Relaxed crystal structures

CsNbMoO6 (Ima2), relaxed in r2SCAN:
{"group": "Ima2", "cell": {"a": 7.298, "b": 10.599, "c": 7.344}, "sites": [["Cs", "4b", 0.25, 0.625, 0], ["Nb", "4b", 0.25, 0.2756, 0.2365], ["Mo", "4a", 0, 0, 0.0135], ["O", "4b", 0.25, 0.9455, -0.0091], ["O", "4b", 0.25, 0.3099, -0.0196], ["O", "8c", 0.0601, 0.1233, 0.1685], ["O", "8c", 0.0576, 0.1185, 0.801]]}

CsNbWO6 (Cc), relaxed in HSE06:
{"group": "Ia", "cell": {"a": 7.436, "b": 10.354, "c": 7.336, "beta": 89.65}, "sites": [["Cs", "4a", 0.25, 0.6222, 0], ["Nb", "4a", 0.2333, 0.2698, 0.2382], ["W", "4a", 0.008, -0.006, 0.0129], ["O", "4a", 0.2335, 0.9363, 0.0012], ["O", "4a", 0.2281, 0.3127, 0.9904], ["O", "4a", 0.0436, 0.1227, 0.1759], ["O", "4a", 0.4175, 0.1246, 0.1733], ["O", "4a", 0.0444, 0.1176, 0.8129], ["O", "4a", 0.4179, 0.1183, 0.8111]]}

CsNb2O5F (Cc), relaxed in r2SCAN:
{"group": "Ia", "cell": {"a": 7.663, "b": 10.464, "c": 7.377, "beta": 89.9}, "sites": [["Cs", "4a", 0.25, 0.6082, 0], ["Nb", "4a", 0.2449, 0.2707, 0.2429], ["Nb", "4a", -0.0055, 1.0003, 0.0163], ["F", "4a", 0.2441, 0.9237, 0.0028], ["O", "4a", 0.2434, 0.3109, 0.9924], ["O", "4a", 0.0648, 0.1213, 0.1809], ["O", "4a", 0.4225, 0.1213, 0.1804], ["O", "4a", 0.0579, 0.1195, 0.8096], ["O", "4a", 0.4304, 0.1193, 0.8088]]}

CsNbN2 (Ima2), no spin, relaxed in r2SCAN:
{"group": "Ima2", "cell": {"a": 6.249, "b": 8.771, "c": 6.169}, "sites": [["Cs", "4b", 0.25, 0.6272, 0], ["Nb", "4b", 0.25, 0.1262, -0.0037], ["N", "4a", 0, 0, 0.9536], ["N", "4b", 0.25, 0.2089, 0.2876]]}

CsNbMoO6 (Ima2), relaxed in r2SCAN:
{"group": "Ima2", "cell": {"a": 7.317, "b": 10.389, "c": 7.481}, "sites": [["Cs", "4b", 0.25, 0.135, 0], ["Nb", "4a", 0, 0, 0.4738], ["Mo", "4b", 0.25, 0.7266, 0.2769], ["O", "4b", 0.25, 0.0614, 0.5092], ["O", "4b", 0.25, 0.685, 0.5049], ["O", "8c", 0.0678, 0.6278, 0.1917], ["O", "8c", 0.0682, 0.6293, 0.8127]]}

CsNbWO6 (Ima2), no spin, relaxed in r2SCAN:
{"group": "Ima2", "cell": {"a": 7.356, "b": 10.423, "c": 7.377}, "sites": [["Cs", "4b", 0.25, 0.1319, 0], ["Nb", "4a", 0, 0, 0.4823], ["W", "4b", 0.25, 0.7327, 0.2721], ["O", "4b", 0.25, 0.0618, 0.507], ["O", "4b", 0.25, 0.6896, 0.51], ["O", "8c", 0.0676, 0.6265, 0.195], ["O", "8c", 0.0687, 0.6292, 0.8146]]}

CsKNb2O6 (R3m), relaxed in r2SCAN:
{"group": "R3m", "cell": {"a": 5.834, "c": 14.387}, "sites": [["Cs", "3a", 0, 0, 0], ["K", "3a", 0, 0, 0.5029], ["Nb", "3a", 0, 0, 0.2603], ["Nb", "3a", 0, 0, 0.7605], ["O", "9b", 0.4952, 0.5048, 0.9901], ["O", "9b", 0.4943, 0.5057, 0.4913]]}

CsKNb2O6 (I4mm), no spin, relaxed in r2SCAN:
{"group": "I4mm", "cell": {"a": 5.416, "c": 11.499}, "sites": [["Cs", "2a", 0, 0, 0], ["K", "2a", 0, 0, 0.5192], ["Nb", "4b", 0, 0.5, 0.2491], ["O", "4b", 0, 0.5, 0.4037], ["O", "8c", 0.2517, 0.2517, 0.2045]]}
